Relaxed crystal structures

RbMnF5 (P4/m), relaxed in r2SCAN+U:
{"group": "P4/m", "cell": {"a": 5.517, "c": 3.754}, "sites": [["Rb", "1d", 0.5, 0.5, 0.5], ["Mn", "1a", 0, 0, 0], ["F", "1b", 0, 0, 0.5], ["F", "4j", 0.2654, 0.1848, 0]]}

Cs2MgMnF6 (Fm-3m), relaxed in r2SCAN+U:
{"group": "Fm-3m", "cell": {"a": 8.514}, "sites": [["Cs", "8c", 0.25, 0.25, 0.25], ["Mn", "4a", 0, 0, 0], ["Mg", "4b", 0.5, 0.5, 0.5], ["F", "24e", 0.2575, 0, 0]]}
